Relaxed structures: I41/amd TaBO4(100) on Fm-3m HfO2(111)

2 cells of TaBO4(100) on 6 of HfO2(111), with [010] along [1-21]; the film is strained by −0.5% and −2.6% in the plane and +1.1% along its normal. The learned potential PET-MAD placed the film on the substrate, for up to three pairs of terminations. DFT then relaxed up to 6 Å on each side of the interface, with the rest of the substrate held and the rest of the film rigid, and the same atoms of each slab alone.

The interface (24 B, 42 Hf, 180 O and 24 Ta atoms), relaxed in r2SCAN+rVV10:
270
Lattice="0 6.1702 0 -10.6871 0 0 0 0 51.84" pbc="T T F"
O -10.685 2.056 6.63
O -7.123 2.056 6.63
O -3.56 2.056 6.63
O -8.904 5.141 6.63
O -5.342 5.141 6.63
O -1.779 5.141 6.63
Hf -8.909 3.079 7.429
Hf -5.346 3.079 7.429
Hf -1.784 3.079 7.429
Hf -7.128 6.164 7.429
Hf -3.565 6.164 7.429
Hf -0.003 6.164 7.429
O -8.905 1.027 8.161
O -5.343 1.027 8.161
O -1.78 1.027 8.161
O -7.124 4.112 8.161
O -3.561 4.112 8.161
O 0.001 4.112 8.161
O -8.906 3.083 9.563
O -5.343 3.083 9.563
O -1.781 3.083 9.563
O -7.125 6.168 9.563
O -3.562 6.168 9.563
O 0 6.168 9.563
Hf -8.912 1.026 10.305
Hf -5.35 1.026 10.305
Hf -1.787 1.026 10.305
Hf -7.131 4.111 10.305
Hf -3.568 4.111 10.305
Hf -0.006 4.111 10.305
O -7.125 2.055 11.033
O -3.563 2.055 11.033
O 0 2.055 11.033
O -8.906 5.14 11.033
O -5.344 5.14 11.033
O -1.782 5.14 11.033
O -8.906 1.028 12.5
O -5.343 1.028 12.5
O -1.781 1.028 12.5
O -7.125 4.114 12.5
O -3.562 4.114 12.5
O 0 4.114 12.5
Hf -7.125 2.057 13.227
Hf -3.562 2.057 13.227
Hf 0 2.057 13.227
Hf -8.906 5.142 13.227
Hf -5.343 5.142 13.227
Hf -1.781 5.142 13.227
O -7.125 0 13.954
O -3.562 0 13.954
O 0 0 13.954
O -8.906 3.085 13.954
O -5.343 3.085 13.954
O -1.781 3.085 13.954
O -7.125 2.057 15.409
O -3.562 2.057 15.409
O 0 2.057 15.409
O -8.906 5.142 15.409
O -5.343 5.142 15.409
O -1.781 5.142 15.409
Hf -7.125 0 16.136
Hf -3.562 0 16.136
Hf 0 0 16.136
Hf -8.906 3.085 16.136
Hf -5.343 3.085 16.136
Hf -1.781 3.085 16.136
O -8.906 1.028 16.863
O -5.343 1.028 16.863
O -1.781 1.028 16.863
O -7.125 4.114 16.863
O -3.562 4.114 16.863
O 0 4.114 16.863
O -7.125 0 18.317
O -3.562 0 18.317
O 0 0 18.317
O -8.906 3.085 18.317
O -5.343 3.085 18.317
O -1.781 3.085 18.317
Hf -8.906 1.028 19.044
Hf -5.343 1.028 19.044
Hf -1.781 1.028 19.044
Hf -7.125 4.114 19.044
Hf -3.562 4.114 19.044
Hf 0 4.114 19.044
O -7.125 2.057 19.772
O -3.562 2.057 19.772
O 0 2.057 19.772
O -8.906 5.142 19.772
O -5.343 5.142 19.772
O -1.781 5.142 19.772
O -10.663 4.192 21.139
O -5.39 1.131 21.178
O -1.81 1.105 21.248
O -8.855 1.013 21.281
O -3.504 4.01 21.314
O -7.155 4.064 21.257
Hf -3.676 2.001 21.901
Hf -0.02 1.989 21.881
Hf -8.953 5.164 21.941
Hf -5.344 4.985 21.977
Hf -1.722 5.132 22.034
Hf -7.121 1.97 22.086
O -3.663 0.012 22.528
O -0.042 0.04 22.722
O -9.059 3.169 22.691
O -1.351 3.186 22.834
O -6.847 6.092 22.759
O -5.449 3.034 22.87
O -3.228 2.124 24.008
O -7.843 1.637 24.144
O -2.145 5.076 24.126
O -8.759 5.29 24.082
O -5.062 5.013 24.382
Hf -3.607 0.23 24.68
O -0.011 1.903 24.731
Hf -8.936 3.271 24.683
Hf -1.655 3.27 24.901
O -5.407 1.224 25.008
Hf -6.935 6.04 24.973
Hf -5.157 3.156 25.233
O -10.661 4.336 25.257
Hf -10.191 0.075 25.387
O -7.131 3.898 25.392
O -3.277 3.322 26.241
O -8.443 0.216 26.396
O -2.718 0.262 26.387
O -0.421 0.138 27.235
O -5.455 3.164 27.244
O -6.051 6.157 27.192
O -10.601 3.049 27.357
B -5.084 0.068 28.288
Ta -2.34 0.095 28.267
O -4.135 1.202 28.313
O -7.349 2.068 28.266
O -1.947 2.079 28.33
B -6.383 3.161 28.337
Ta -3.697 3.177 28.318
O -7.367 4.236 28.313
O -1.902 4.282 28.261
O -4.093 5.152 28.318
Ta -7.705 0.06 28.386
B -0.964 3.156 28.374
B -10.362 0.08 28.474
O -9.444 5.125 28.492
O -9.421 1.168 28.607
Ta -9.085 3.139 28.568
O -5.976 0.081 29.465
O -0.674 0.072 29.499
O -5.471 3.174 29.475
O -0.165 3.181 29.596
O -8.092 0.062 30.419
O -2.792 0.093 30.38
O -3.305 3.185 30.37
O -8.658 3.173 30.456
B -9.058 0.082 31.519
Ta -6.383 0.084 31.523
B -3.704 0.09 31.494
Ta -1.072 0.087 31.507
O -9.997 1.193 31.5
O -4.649 1.197 31.501
O -6.794 2.063 31.523
O -1.471 2.063 31.54
Ta -5.045 3.172 31.499
B -2.401 3.176 31.517
O -6.789 4.274 31.536
O -10 5.147 31.51
O -4.649 5.15 31.505
Ta -10.423 3.171 31.566
B -7.715 3.17 31.568
O -1.47 4.284 31.551
O -8.148 0.089 32.648
O -2.804 0.089 32.648
O -8.66 3.17 32.648
O -3.317 3.17 32.648
O -5.99 0.087 33.532
O -0.647 0.087 33.532
O -5.474 3.173 33.531
O -0.13 3.173 33.531
B -10.415 0.086 34.657
Ta -7.734 0.088 34.657
B -5.072 0.086 34.657
Ta -2.39 0.088 34.657
O -9.486 1.198 34.657
O -4.143 1.198 34.657
O -7.321 2.061 34.657
O -1.977 2.061 34.657
Ta -9.074 3.171 34.657
B -6.392 3.173 34.656
Ta -3.73 3.171 34.657
B -1.048 3.173 34.656
O -7.323 4.283 34.656
O -1.979 4.283 34.656
O -9.485 5.145 34.656
O -4.142 5.145 34.656
O -5.989 0.085 35.783
O -0.645 0.085 35.783
O -5.476 3.174 35.783
O -0.132 3.174 35.783
O -8.146 0.087 36.665
O -2.802 0.087 36.665
O -8.662 3.172 36.667
O -3.319 3.172 36.667
B -9.064 0.088 37.791
Ta -6.402 0.086 37.792
B -3.72 0.088 37.791
Ta -1.058 0.086 37.792
O -9.995 1.198 37.791
O -4.651 1.198 37.791
O -6.814 2.06 37.791
O -1.47 2.06 37.791
Ta -10.406 3.173 37.791
B -7.743 3.171 37.792
Ta -5.062 3.173 37.791
B -2.4 3.171 37.792
O -6.814 4.283 37.792
O -1.471 4.283 37.792
O -9.993 5.146 37.791
O -4.649 5.146 37.791
O -8.148 0.089 38.918
O -2.804 0.089 38.918
O -8.66 3.17 38.917
O -3.317 3.17 38.917
O -5.99 0.087 39.801
O -0.647 0.087 39.801
O -5.474 3.173 39.8
O -0.13 3.173 39.8
B -10.417 0.085 40.92
Ta -7.744 0.087 40.925
B -5.073 0.085 40.92
Ta -2.4 0.087 40.925
O -9.487 1.196 40.919
O -4.143 1.196 40.919
O -7.32 2.062 40.917
O -1.976 2.062 40.917
Ta -9.063 3.171 40.924
B -6.39 3.172 40.919
Ta -3.719 3.171 40.924
B -1.046 3.172 40.919
O -7.321 4.281 40.916
O -1.978 4.281 40.916
O -9.486 5.147 40.917
O -4.143 5.147 40.917
O -6.004 0.085 42.047
O -0.661 0.085 42.047
O -5.459 3.173 42.047
O -0.115 3.173 42.047
O -8.189 0.085 42.918
O -2.846 0.085 42.918
O -8.615 3.171 42.917
O -3.271 3.171 42.917
Ta -6.474 0.085 44.015
Ta -1.13 0.085 44.015
Ta -10.331 3.172 44.015
Ta -4.987 3.172 44.015
B -9.035 0.085 44.193
B -3.691 0.085 44.193
O -10.032 1.167 44.201
O -4.689 1.167 44.201
O -6.773 2.089 44.204
O -1.429 2.089 44.204
B -7.77 3.17 44.195
B -2.426 3.17 44.195
O -6.773 4.252 44.206
O -1.43 4.252 44.206
O -10.031 5.175 44.203
O -4.688 5.175 44.203
O -8.005 0.088 45.177
O -2.662 0.088 45.177
O -8.8 3.171 45.178
O -3.457 3.171 45.178

The strained slab of I41/amd TaBO4(100) alone (24 B, 96 O and 24 Ta atoms), relaxed in r2SCAN+rVV10:
144
Lattice="0 6.1702 0 -10.6871 0 0 0 0 32" pbc="T T F"
O -6.092 0.116 7.056
O -0.748 0.116 7.056
O -10.634 3.2 7.056
O -5.29 3.2 7.056
B -10.402 0.116 8.037
B -5.059 0.116 8.037
O -9.4 1.194 8.022
O -4.057 1.194 8.022
O -7.326 2.122 8.021
O -1.982 2.122 8.021
B -6.323 3.201 8.037
B -0.98 3.201 8.037
O -7.326 4.279 8.021
O -1.982 4.279 8.021
O -9.4 5.207 8.021
O -4.057 5.207 8.021
Ta -7.628 0.116 8.207
Ta -2.284 0.116 8.207
Ta -9.098 3.201 8.207
Ta -3.755 3.201 8.207
O -5.902 0.115 9.307
O -0.559 0.115 9.307
O -5.48 3.201 9.307
O -0.137 3.201 9.307
O -8.085 0.116 10.177
O -2.742 0.116 10.177
O -8.641 3.201 10.176
O -3.298 3.201 10.176
B -9.022 0.116 11.306
Ta -6.35 0.116 11.301
B -3.679 0.117 11.306
Ta -1.006 0.116 11.301
O -9.953 1.227 11.303
O -4.61 1.227 11.303
O -6.774 2.09 11.303
O -1.43 2.09 11.303
Ta -10.377 3.201 11.301
B -7.704 3.201 11.306
Ta -5.033 3.201 11.301
B -2.361 3.201 11.306
O -6.774 4.312 11.305
O -1.431 4.312 11.305
O -9.953 5.175 11.305
O -4.609 5.175 11.305
O -8.107 0.118 12.424
O -2.764 0.118 12.424
O -8.62 3.199 12.424
O -3.276 3.199 12.424
O -5.95 0.116 13.308
O -0.606 0.116 13.308
O -5.433 3.202 13.306
O -0.09 3.202 13.306
B -10.375 0.115 14.433
Ta -7.693 0.117 14.432
B -5.031 0.115 14.433
Ta -2.35 0.117 14.432
O -9.446 1.228 14.432
O -4.102 1.228 14.432
O -7.281 2.091 14.432
O -1.937 2.091 14.432
Ta -9.034 3.2 14.432
B -6.351 3.202 14.432
Ta -3.69 3.2 14.432
B -1.008 3.202 14.432
O -7.282 4.313 14.431
O -1.939 4.313 14.431
O -9.445 5.174 14.431
O -4.101 5.174 14.431
O -5.948 0.114 15.558
O -0.605 0.114 15.558
O -5.436 3.203 15.559
O -0.092 3.203 15.559
O -8.105 0.117 16.441
O -2.762 0.117 16.441
O -8.622 3.201 16.442
O -3.278 3.201 16.442
B -9.023 0.117 17.566
Ta -6.362 0.115 17.567
B -3.68 0.117 17.566
Ta -1.018 0.115 17.567
O -9.954 1.228 17.566
O -4.611 1.228 17.566
O -6.773 2.089 17.566
O -1.43 2.089 17.566
Ta -10.365 3.202 17.567
B -7.703 3.2 17.567
Ta -5.022 3.202 17.567
B -2.36 3.2 17.567
O -6.774 4.313 17.567
O -1.43 4.313 17.567
O -9.952 5.176 17.567
O -4.609 5.176 17.567
O -8.107 0.118 18.693
O -2.764 0.118 18.693
O -8.62 3.199 18.693
O -3.276 3.199 18.693
O -5.95 0.116 19.577
O -0.606 0.116 19.577
O -5.433 3.202 19.575
O -0.09 3.202 19.575
B -10.377 0.115 20.696
Ta -7.703 0.116 20.7
B -5.033 0.115 20.696
Ta -2.36 0.116 20.7
O -9.447 1.225 20.694
O -4.103 1.225 20.694
O -7.28 2.091 20.692
O -1.936 2.091 20.692
Ta -9.022 3.2 20.7
B -6.349 3.201 20.695
Ta -3.679 3.2 20.7
B -1.006 3.201 20.695
O -7.281 4.31 20.692
O -1.937 4.31 20.692
O -9.446 5.176 20.692
O -4.102 5.176 20.692
O -5.964 0.114 21.823
O -0.62 0.114 21.823
O -5.418 3.203 21.823
O -0.075 3.203 21.823
O -8.149 0.115 22.693
O -2.805 0.115 22.693
O -8.574 3.201 22.692
O -3.231 3.201 22.692
Ta -6.433 0.114 23.79
Ta -1.09 0.114 23.79
Ta -10.29 3.201 23.791
Ta -4.947 3.201 23.791
B -8.994 0.115 23.969
B -3.651 0.115 23.969
O -9.992 1.196 23.977
O -4.648 1.196 23.977
O -6.732 2.119 23.98
O -1.389 2.119 23.98
B -7.73 3.199 23.97
B -2.386 3.199 23.97
O -6.733 4.281 23.981
O -1.389 4.281 23.981
O -9.991 5.204 23.979
O -4.647 5.204 23.979
O -7.965 0.117 24.953
O -2.622 0.117 24.953
O -8.76 3.2 24.953
O -3.416 3.2 24.953
